Relaxed structures from a DFT study of the gas-phase oxidative addition Rh(C2H4)Cp + H2O → RhH(C2H4)Cp(OH)

They can include metastable forms and fragments. Learned potentials proposed many of the starting structures.

A free molecule (7 C, 11 H, 1 O and 1 Rh atoms, singlet), relaxed in ωB97X-D3(BJ):
20
pbc="F F F"
Rh 0.212 0.328 0.183
C -1.274 1.89 0.094
H -2.18 1.578 0.623
H -0.814 2.818 0.438
C -1.004 1.433 -1.196
H -0.3 1.978 -1.829
H -1.693 0.743 -1.691
C 1.3 -1.55 -0.485
H 2.198 -1.492 -1.098
C 1.262 -1.422 0.946
H 2.127 -1.366 1.605
C -0.115 -1.499 1.351
H -0.487 -1.469 2.374
C -0.907 -1.584 0.176
H -1.995 -1.646 0.144
C -0.021 -1.649 -0.963
H -0.321 -1.736 -2.006
H 0.279 1.144 1.48
O 1.583 1.641 -0.446
H 2.149 1.859 0.3

The reactants' complex (7 C, 11 H, 1 O and 1 Rh atoms, singlet), relaxed in ωB97X-D3(BJ):
20
pbc="F F F"
Rh 0.141 -0.167 -0.126
C -1.505 -0.961 -1.086
H -2.444 -0.804 -0.544
H -1.386 -2 -1.429
C -0.942 0.104 -1.864
H -1.451 1.073 -1.913
H -0.396 -0.133 -2.79
C 1.594 0.995 1.183
H 2.655 1.127 0.974
C 1.021 -0.084 1.97
H 1.588 -0.886 2.443
C -0.369 0.103 2.038
H -1.085 -0.522 2.571
C -0.687 1.241 1.202
H -1.681 1.67 1.068
C 0.554 1.845 0.768
H 0.654 2.755 0.178
O 1.402 -1.631 -1.224
H 1.472 -1.29 -2.126
H 0.866 -2.432 -1.295
